Relaxed structures from a DFT study of Si substituting for Al at the coincidence interface of Al-terminated θ-CuAl2(001) with two sheets of graphene

They can include metastable forms and reference structures, such as a clean host or a free molecule. Learned potentials proposed many of the starting structures, and made any amorphous part.

A periodic cell (Al59C80Cu30Si), relaxed in r2SCAN+rVV10 with the first 58 atoms held:
170
Lattice="5.9905 5.9905 0 -11.981 5.9905 0 -0.4196 -0.4196 19.7198" pbc="T T T"
C -1.664 1.918 14.944
C -3.055 2.309 14.935
C 0.729 2.502 14.941
C -0.66 2.914 14.92
C -5.859 3.106 14.927
C -7.25 3.51 14.918
C -1.061 4.307 14.917
C -2.451 4.716 14.936
C -7.655 4.902 14.927
C -9.041 5.315 14.938
C -0.06 5.302 14.94
C -5.254 5.507 14.93
C 3.722 5.499 14.941
C 2.335 5.91 14.925
C -2.864 6.102 14.932
C -4.254 6.506 14.918
C -9.45 6.704 14.92
C -10.842 7.105 14.925
C 1.934 7.302 14.92
C -8.452 7.706 14.935
C 0.545 7.71 14.938
C -4.659 7.897 14.932
C -6.044 8.309 14.936
C -2.257 8.504 14.942
C -8.843 9.097 14.944
C -6.454 9.7 14.917
C -7.846 10.1 14.92
C -5.459 10.701 14.94
C -1.261 0.516 14.996
C 1.737 3.51 14.996
C -3.456 3.708 14.985
C -4.858 4.113 14.963
C 1.332 4.911 14.953
C -6.648 5.902 14.963
C -11.84 6.102 14.953
C -0.46 6.701 14.998
C -1.862 7.109 14.981
C -7.053 7.305 14.985
C -3.652 8.898 14.981
C -4.059 10.301 14.998
Cu -1.098 0.675 17.244
Cu 1.895 3.673 17.244
Cu -3.961 3.789 17.232
Cu -6.971 6.799 17.232
Cu -0.973 6.787 17.231
Cu -3.974 9.788 17.231
Al -3.086 1.701 18.49
Al -6.033 2.825 18.484
Al -0.11 2.755 18.494
Al -7.935 4.728 18.484
Al -1.942 4.727 18.487
Al 3.975 4.66 18.494
Al -10.982 5.792 18.486
Al -4.933 5.828 18.483
Al 1.022 5.769 18.486
Al -9.06 7.675 18.49
Al -3.03 7.73 18.478
Al -6.034 8.819 18.487
Al 1.439 2.108 1.105
Al -1.548 3.221 1.099
Al -5.626 5.138 1.093
Al 0.341 5.123 1.106
Al -8.623 6.224 1.105
Al -2.638 6.23 1.102
Al 3.325 6.21 1.105
Al -4.53 8.123 1.1
Al 1.453 8.131 1.108
Al -7.539 9.21 1.098
Al -1.532 9.226 1.108
Al -5.641 11.105 1.106
Cu -0.608 1.174 2.288
Cu -3.591 4.185 2.295
Cu 2.392 4.164 2.289
Cu -6.577 7.17 2.293
Cu -0.595 7.176 2.296
Cu -3.586 10.166 2.294
Al -2.631 2.154 3.477
Al -5.618 3.215 3.486
Al 0.367 3.206 3.472
Al -7.546 5.144 3.483
Al -1.556 5.138 3.47
Al 4.424 5.141 3.472
Al -10.543 6.211 3.465
Al -4.555 6.207 3.49
Al 1.439 6.21 3.469
Al -8.609 8.133 3.475
Al -2.632 8.13 3.472
Al -5.626 9.204 3.466
Cu -0.592 1.185 4.678
Cu -3.591 4.185 4.703
Cu 2.402 4.181 4.68
Cu -6.58 7.174 4.7
Cu -0.587 7.173 4.692
Cu -3.592 10.176 4.689
Al 1.476 2.124 5.829
Al -1.539 3.239 5.835
Al 0.361 5.116 5.841
Al -2.609 6.215 5.842
Al 3.341 6.249 5.827
Al -4.547 8.153 5.839
Al -7.523 9.223 5.835
Al -1.533 9.23 5.82
Al -5.651 11.126 5.837
Al -4.542 2.159 5.87
Al -5.643 5.124 5.877
Al -8.608 6.222 5.862
Cu -0.594 1.195 7.119
Cu 2.413 4.178 7.12
Cu -0.59 7.151 7.15
Cu -3.614 10.171 7.142
Cu -3.612 4.239 7.195
Cu -6.525 7.155 7.191
Si -4.351 6.411 7.862
Al -2.653 2.152 8.105
Al -5.703 3.239 8.115
Al 0.4 3.193 8.119
Al -1.428 5.026 8.072
Al -7.542 5.082 8.121
Al 4.412 5.173 8.118
Al -10.485 6.286 8.077
Al 1.523 6.27 8.077
Al -8.618 8.106 8.101
Al -2.608 8.157 8.094
Al -5.738 9.332 8.07
C -0.356 1.361 11.61
C -1.749 1.765 11.609
C 0.647 2.364 11.611
C -4.549 2.56 11.607
C -5.942 2.964 11.603
C -2.153 3.159 11.605
C -3.546 3.564 11.603
C 0.243 3.758 11.61
C -1.15 4.162 11.607
C -6.346 4.357 11.608
C 2.639 4.356 11.609
C -7.739 4.761 11.605
C 1.247 4.76 11.608
C -3.951 4.956 11.595
C -5.343 5.36 11.6
C 3.642 5.36 11.611
C -10.539 5.555 11.606
C -1.554 5.555 11.595
C -11.933 5.959 11.61
C -2.948 5.959 11.591
C -8.143 6.155 11.607
C 0.843 6.155 11.605
C -9.536 6.559 11.613
C -0.551 6.559 11.599
C -5.747 6.753 11.596
C 3.238 6.753 11.615
C -7.139 7.157 11.603
C 1.846 7.157 11.613
C -3.352 7.351 11.589
C -4.745 7.755 11.591
C -9.941 7.951 11.616
C -0.954 7.95 11.597
C -2.348 8.355 11.589
C -7.544 8.55 11.605
C -8.938 8.954 11.61
C -5.148 9.149 11.595
C -6.541 9.553 11.607
C -2.753 9.749 11.598
C -4.144 10.153 11.6
C -6.945 10.946 11.612
Cu -1.042 0.732 19.617
Cu 1.951 3.73 19.618
Cu -3.998 3.767 19.611
Cu -6.994 6.763 19.608
Cu -1.006 6.764 19.613
Cu -3.996 9.754 19.613

A periodic cell (Al60C80Cu30), relaxed in r2SCAN+rVV10 with the first 58 atoms held:
170
Lattice="5.9905 5.9905 0 -11.981 5.9905 0 -0.4196 -0.4196 19.7198" pbc="T T T"
C -1.664 1.918 14.944
C -3.055 2.309 14.935
C 0.729 2.502 14.941
C -0.66 2.914 14.92
C -5.859 3.106 14.927
C -7.25 3.51 14.918
C -1.061 4.307 14.917
C -2.451 4.716 14.936
C -7.655 4.902 14.927
C -9.041 5.315 14.938
C -0.06 5.302 14.94
C -5.254 5.507 14.93
C 3.722 5.499 14.941
C 2.335 5.91 14.925
C -2.864 6.102 14.932
C -4.254 6.506 14.918
C -9.45 6.704 14.92
C -10.842 7.105 14.925
C 1.934 7.302 14.92
C -8.452 7.706 14.935
C 0.545 7.71 14.938
C -4.659 7.897 14.932
C -6.044 8.309 14.936
C -2.257 8.504 14.942
C -8.843 9.097 14.944
C -6.454 9.7 14.917
C -7.846 10.1 14.92
C -5.459 10.701 14.94
C -1.261 0.516 14.996
C 1.737 3.51 14.996
C -3.456 3.708 14.985
C -4.858 4.113 14.963
C 1.332 4.911 14.953
C -6.648 5.902 14.963
C -11.84 6.102 14.953
C -0.46 6.701 14.998
C -1.862 7.109 14.981
C -7.053 7.305 14.985
C -3.652 8.898 14.981
C -4.059 10.301 14.998
Cu -1.098 0.675 17.244
Cu 1.895 3.673 17.244
Cu -3.961 3.789 17.232
Cu -6.971 6.799 17.232
Cu -0.973 6.787 17.231
Cu -3.974 9.788 17.231
Al -3.086 1.701 18.49
Al -6.033 2.825 18.484
Al -0.11 2.755 18.494
Al -7.935 4.728 18.484
Al -1.942 4.727 18.487
Al 3.975 4.66 18.494
Al -10.982 5.792 18.486
Al -4.933 5.828 18.483
Al 1.022 5.769 18.486
Al -9.06 7.675 18.49
Al -3.03 7.73 18.478
Al -6.034 8.819 18.487
Al 1.437 2.109 1.109
Al -1.546 3.215 1.099
Al -5.629 5.134 1.089
Al 0.341 5.121 1.11
Al -8.628 6.227 1.101
Al -2.636 6.23 1.102
Al 3.328 6.206 1.109
Al -4.53 8.125 1.1
Al 1.457 8.125 1.102
Al -7.543 9.212 1.099
Al -1.533 9.225 1.108
Al -5.642 11.104 1.109
Cu -0.608 1.169 2.295
Cu -3.588 4.179 2.286
Cu 2.388 4.163 2.295
Cu -6.582 7.173 2.285
Cu -0.591 7.173 2.292
Cu -3.587 10.169 2.291
Al -2.631 2.142 3.474
Al -5.62 3.211 3.478
Al 0.361 3.203 3.483
Al -7.548 5.142 3.476
Al -1.558 5.143 3.478
Al 4.423 5.133 3.483
Al -10.548 6.203 3.476
Al -4.553 6.207 3.469
Al 1.433 6.203 3.478
Al -8.619 8.132 3.474
Al -2.624 8.136 3.475
Al -5.619 9.202 3.476
Cu -0.596 1.174 4.69
Cu -3.59 4.175 4.681
Cu 2.394 4.174 4.691
Cu -6.586 7.171 4.68
Cu -0.597 7.172 4.69
Cu -3.589 10.164 4.689
Al -4.537 2.127 5.845
Al 1.453 2.126 5.849
Al -1.538 3.227 5.838
Al -5.645 5.119 5.832
Al 0.345 5.124 5.85
Al -8.635 6.223 5.843
Al -2.647 6.221 5.845
Al 3.346 6.223 5.85
Al -4.539 8.114 5.842
Al -7.532 9.22 5.839
Al -5.64 11.108 5.847
Al -1.541 9.216 5.851
Cu -0.589 1.177 7.141
Cu -3.592 4.172 7.128
Cu 2.398 4.181 7.142
Cu -6.59 7.17 7.128
Cu -0.6 7.171 7.145
Cu -3.59 10.161 7.14
Al -2.657 2.111 8.1
Al -5.667 3.257 8.096
Al 0.322 3.256 8.098
Al -7.507 5.099 8.097
Al -1.521 5.093 8.097
Al 4.481 5.091 8.097
Al -4.534 6.226 8.1
Al -10.484 6.252 8.094
Al 1.489 6.267 8.094
Al -8.656 8.104 8.098
Al -2.697 8.069 8.09
Al -5.664 9.236 8.098
C -0.342 1.419 11.615
C -1.734 1.823 11.616
C 0.662 2.422 11.616
C -4.534 2.618 11.617
C -5.928 3.022 11.616
C -2.138 3.217 11.617
C -3.531 3.621 11.617
C 0.257 3.816 11.618
C -1.135 4.22 11.62
C -6.332 4.415 11.622
C 2.653 4.415 11.614
C -7.724 4.819 11.616
C 1.261 4.819 11.615
C -3.935 5.014 11.616
C -5.329 5.418 11.618
C 3.657 5.418 11.616
C -10.524 5.613 11.614
C -1.54 5.613 11.615
C -11.919 6.017 11.616
C -2.933 6.017 11.619
C -8.129 6.213 11.617
C 0.857 6.213 11.614
C -9.522 6.617 11.62
C -0.536 6.617 11.614
C -5.733 6.811 11.617
C 3.253 6.811 11.62
C -7.125 7.216 11.617
C 1.861 7.216 11.62
C -3.337 7.409 11.621
C -4.729 7.814 11.619
C -9.926 8.009 11.621
C -0.94 8.009 11.613
C -2.334 8.413 11.614
C -7.529 8.608 11.617
C -8.924 9.012 11.616
C -5.134 9.207 11.615
C -6.527 9.612 11.62
C -2.738 9.807 11.613
C -4.13 10.21 11.614
C -6.931 11.004 11.618
Cu -1.041 0.731 19.618
Cu 1.95 3.729 19.62
Cu -3.998 3.766 19.607
Cu -6.995 6.763 19.606
Cu -1.005 6.763 19.612
Cu -3.997 9.755 19.611

A slab (Al59C80Cu30Si), relaxed in r2SCAN+rVV10 with the first 58 atoms held:
170
Lattice="5.9905 5.9905 0 -11.981 5.9905 0 0 0 29.23" pbc="T T F"
C -1.664 1.918 9.841
C -3.055 2.309 9.832
C 0.729 2.502 9.838
C -0.66 2.914 9.816
C -5.859 3.106 9.823
C -1.061 4.307 9.814
C -2.451 4.716 9.832
C -7.655 4.902 9.823
C 1.332 4.911 9.85
C -9.041 5.315 9.835
C -0.06 5.302 9.836
C -5.254 5.507 9.826
C 3.722 5.499 9.838
C 2.335 5.91 9.822
C -11.84 6.102 9.85
C -2.864 6.102 9.829
C -4.254 6.506 9.815
C -9.45 6.704 9.817
C -10.842 7.105 9.822
C 1.934 7.302 9.817
C -8.452 7.706 9.832
C 0.545 7.71 9.835
C -4.659 7.897 9.829
C -6.044 8.309 9.832
C -2.257 8.504 9.838
C -8.843 9.097 9.841
C -1.26 9.5 9.814
C -6.454 9.7 9.814
C -7.846 10.1 9.816
C -5.459 10.701 9.836
C 1.737 3.51 9.893
C -3.456 3.708 9.882
C -4.858 4.113 9.86
C -6.648 5.902 9.86
C 4.729 6.506 9.893
C -0.46 6.701 9.895
C -1.862 7.109 9.878
C -7.053 7.305 9.882
C -3.652 8.898 9.878
C -4.059 10.301 9.895
Cu -1.098 0.675 12.141
Cu 1.895 3.673 12.141
Cu -3.961 3.789 12.129
Cu -6.971 6.799 12.129
Cu -0.973 6.787 12.128
Cu -3.974 9.788 12.128
Al -3.086 1.701 13.387
Al -0.11 2.755 13.391
Al -7.935 4.728 13.38
Al -1.942 4.727 13.384
Al 3.975 4.66 13.391
Al -10.982 5.792 13.383
Al -4.933 5.828 13.38
Al 1.022 5.769 13.383
Al -9.06 7.675 13.387
Al -3.03 7.73 13.375
Al -6.034 8.819 13.384
Al -0.043 8.815 13.38
C 1.08 1.157 6.484
C -0.314 1.56 6.485
C 2.082 2.159 6.485
C -3.114 2.355 6.484
C -4.507 2.759 6.484
C -0.717 2.954 6.484
C -2.111 3.357 6.484
C 1.679 3.553 6.486
C 0.285 3.956 6.485
C -4.911 4.152 6.485
C 4.075 4.152 6.484
C -6.304 4.555 6.485
C 2.682 4.556 6.485
C -2.515 4.751 6.485
C -3.908 5.155 6.484
C 5.078 5.155 6.485
C -9.104 5.35 6.484
C -0.118 5.35 6.485
C -10.497 5.754 6.484
C -1.512 5.754 6.485
C -6.708 5.949 6.485
C 2.278 5.949 6.484
C -8.101 6.353 6.484
C 0.884 6.353 6.484
C -4.312 6.548 6.484
C 4.674 6.548 6.486
C -5.705 6.952 6.485
C 3.281 6.952 6.485
C -1.916 7.147 6.486
C -3.309 7.551 6.486
C -8.505 7.746 6.484
C 0.48 7.746 6.485
C -0.913 8.15 6.485
C -6.109 8.345 6.484
C -7.502 8.749 6.483
C -3.713 8.944 6.486
C -5.106 9.348 6.485
C -1.317 9.543 6.484
C -2.71 9.947 6.485
C -5.51 10.742 6.485
Cu -1.04 0.731 14.519
Cu 1.952 3.729 14.523
Cu -3.999 3.766 14.506
Cu -6.995 6.763 14.507
Cu -1.005 6.762 14.508
Cu -3.998 9.756 14.513
Al 1.014 1.689 15.721
Al -1.968 2.793 15.704
Al -6.051 4.717 15.697
Al -0.077 4.698 15.717
Al -9.046 5.809 15.712
Al -3.058 5.812 15.706
Al 2.913 5.782 15.725
Al -4.955 7.706 15.715
Al 1.038 7.701 15.708
Al -7.967 8.787 15.713
Al -1.956 8.803 15.715
Al -6.063 10.685 15.718
Cu -1.025 0.748 16.92
Cu 1.972 3.739 16.924
Cu -4.011 3.759 16.903
Cu -7.007 6.756 16.913
Cu -1.012 6.75 16.906
Cu -4.009 9.753 16.916
Al -3.055 1.718 18.084
Al -0.064 2.788 18.092
Al -7.963 4.719 18.086
Al -1.985 4.719 18.086
Al 3.999 4.71 18.108
Al -10.967 5.79 18.092
Al -4.986 5.787 18.089
Al 1.011 5.773 18.093
Al -9.033 7.713 18.111
Al -3.049 7.71 18.08
Al -6.04 8.778 18.1
Al -0.051 8.775 18.085
Cu -1.032 0.754 19.315
Cu -4.02 3.748 19.293
Cu 1.973 3.744 19.33
Cu -7.012 6.749 19.323
Cu -1.023 6.741 19.297
Cu -4.008 9.733 19.31
Al 0.988 1.713 20.471
Al -1.981 2.814 20.465
Al -6.071 4.699 20.461
Al -0.078 4.693 20.469
Al -9.043 5.765 20.466
Al -3.09 5.805 20.454
Al 2.927 5.773 20.503
Al -4.986 7.699 20.494
Al 1.033 7.673 20.453
Al -7.952 8.797 20.506
Al -1.952 8.78 20.468
Al -6.066 10.683 20.452
Cu -4.031 3.756 21.729
Cu -1.019 6.733 21.735
Cu -1.027 0.779 21.77
Cu 1.993 3.693 21.815
Cu -7.07 6.765 21.811
Cu -3.988 9.739 21.763
Si -9.239 7.518 22.482
Al -3.132 1.679 22.703
Al -0.197 2.909 22.693
Al -7.849 4.581 22.69
Al -2.027 4.745 22.746
Al 4.086 4.692 22.742
Al -10.983 5.767 22.71
Al -4.978 5.814 22.724
Al 1.047 5.789 22.726
Al -3.106 7.634 22.701
Al -0.025 8.736 22.748
Al -6.051 8.838 22.748

A slab (Al59C80Cu30Si), relaxed in r2SCAN+rVV10 with the first 58 atoms held:
170
Lattice="5.9905 5.9905 0 -11.981 5.9905 0 0 0 29.23" pbc="T T F"
C -1.664 1.918 9.841
C -3.055 2.309 9.832
C 0.729 2.502 9.838
C -0.66 2.914 9.816
C -5.859 3.106 9.823
C -1.061 4.307 9.814
C -2.451 4.716 9.832
C -7.655 4.902 9.823
C 1.332 4.911 9.85
C -9.041 5.315 9.835
C -0.06 5.302 9.836
C -5.254 5.507 9.826
C 3.722 5.499 9.838
C 2.335 5.91 9.822
C -11.84 6.102 9.85
C -2.864 6.102 9.829
C -4.254 6.506 9.815
C -9.45 6.704 9.817
C -10.842 7.105 9.822
C 1.934 7.302 9.817
C -8.452 7.706 9.832
C 0.545 7.71 9.835
C -4.659 7.897 9.829
C -6.044 8.309 9.832
C -2.257 8.504 9.838
C -8.843 9.097 9.841
C -1.26 9.5 9.814
C -6.454 9.7 9.814
C -7.846 10.1 9.816
C -5.459 10.701 9.836
C 1.737 3.51 9.893
C -3.456 3.708 9.882
C -4.858 4.113 9.86
C -6.648 5.902 9.86
C 4.729 6.506 9.893
C -0.46 6.701 9.895
C -1.862 7.109 9.878
C -7.053 7.305 9.882
C -3.652 8.898 9.878
C -4.059 10.301 9.895
Cu -1.098 0.675 12.141
Cu 1.895 3.673 12.141
Cu -3.961 3.789 12.129
Cu -6.971 6.799 12.129
Cu -0.973 6.787 12.128
Cu -3.974 9.788 12.128
Al -3.086 1.701 13.387
Al -0.11 2.755 13.391
Al -7.935 4.728 13.38
Al -1.942 4.727 13.384
Al 3.975 4.66 13.391
Al -10.982 5.792 13.383
Al -4.933 5.828 13.38
Al 1.022 5.769 13.383
Al -9.06 7.675 13.387
Al -3.03 7.73 13.375
Al -6.034 8.819 13.384
Al -0.043 8.815 13.38
C -0.214 1.538 6.488
C -3.014 2.333 6.487
C -4.407 2.736 6.487
C -0.618 2.932 6.487
C -2.011 3.335 6.486
C 1.778 3.531 6.489
C 0.385 3.934 6.488
C -4.811 4.13 6.488
C -6.205 4.533 6.488
C 2.781 4.533 6.488
C -2.415 4.729 6.487
C -3.808 5.132 6.487
C -9.005 5.328 6.487
C -0.019 5.328 6.488
C -10.398 5.731 6.487
C -1.412 5.731 6.488
C -6.609 5.927 6.488
C 2.377 5.927 6.487
C -8.002 6.33 6.487
C 0.984 6.33 6.487
C -4.212 6.526 6.487
C 4.773 6.526 6.489
C -5.606 6.93 6.487
C 3.38 6.929 6.488
C -10.802 7.125 6.487
C -1.816 7.125 6.489
C -3.21 7.528 6.489
C -8.405 7.724 6.487
C 0.58 7.724 6.487
C -9.799 8.127 6.488
C -0.813 8.128 6.488
C -6.009 8.323 6.487
C -7.403 8.727 6.487
C -3.613 8.922 6.489
C -5.006 9.326 6.488
C -1.217 9.521 6.487
C -2.61 9.925 6.488
C -7.806 10.12 6.487
C -5.41 10.719 6.488
C -6.804 11.123 6.488
Cu -1.038 0.732 14.521
Cu 1.948 3.73 14.515
Cu -3.997 3.768 14.512
Cu -6.994 6.76 14.499
Cu -1.003 6.764 14.515
Cu -3.997 9.757 14.514
Al 1.017 1.69 15.718
Al -1.967 2.794 15.714
Al -6.045 4.71 15.699
Al -0.082 4.706 15.719
Al -9.047 5.807 15.71
Al -3.047 5.807 15.718
Al 2.905 5.793 15.708
Al -4.945 7.703 15.7
Al 1.033 7.714 15.717
Al -7.963 8.791 15.696
Al -1.955 8.804 15.72
Al -6.062 10.685 15.718
Cu -1.022 0.751 16.922
Cu 1.961 3.747 16.907
Cu -4.003 3.762 16.921
Cu -6.997 6.744 16.896
Cu -1.007 6.758 16.923
Cu -4.007 9.754 16.918
Al -3.036 1.729 18.104
Al -0.05 2.785 18.104
Al -7.967 4.731 18.096
Al -1.971 4.728 18.111
Al 3.997 4.715 18.059
Al -10.96 5.794 18.092
Al -4.964 5.791 18.088
Al 1.019 5.793 18.093
Al -9.014 7.732 18.084
Al -3.036 7.729 18.099
Al -6.036 8.776 18.054
Al -0.042 8.789 18.11
Cu -0.986 0.715 19.316
Cu -3.996 3.762 19.327
Cu 2.009 3.77 19.305
Cu -6.985 6.783 19.296
Cu -1.008 6.764 19.329
Cu -4.048 9.776 19.312
Al -9.02 5.842 20.449
Al -7.873 8.873 20.444
Al 1.068 1.738 20.456
Al -1.93 2.805 20.47
Al -6.048 4.731 20.475
Al -0.043 4.715 20.483
Al -3.039 5.801 20.505
Al 2.912 5.83 20.466
Al -4.929 7.683 20.459
Al 1.031 7.722 20.506
Al -1.959 8.829 20.469
Si -6.048 10.703 20.507
Cu -0.983 0.747 21.73
Cu 2.033 3.775 21.749
Cu -6.988 6.802 21.743
Cu -4.021 9.775 21.721
Cu -3.994 3.763 21.788
Cu -1.008 6.767 21.791
Al -3.051 1.682 22.721
Al -0.017 2.796 22.727
Al -1.867 4.631 22.712
Al -7.966 4.756 22.724
Al -10.931 5.811 22.709
Al -4.925 5.85 22.725
Al 1.087 5.841 22.725
Al -9.082 7.672 22.678
Al -3.099 7.709 22.715
Al -0.143 8.894 22.711
Al 4.073 4.716 22.752
Al -6.029 8.825 22.756
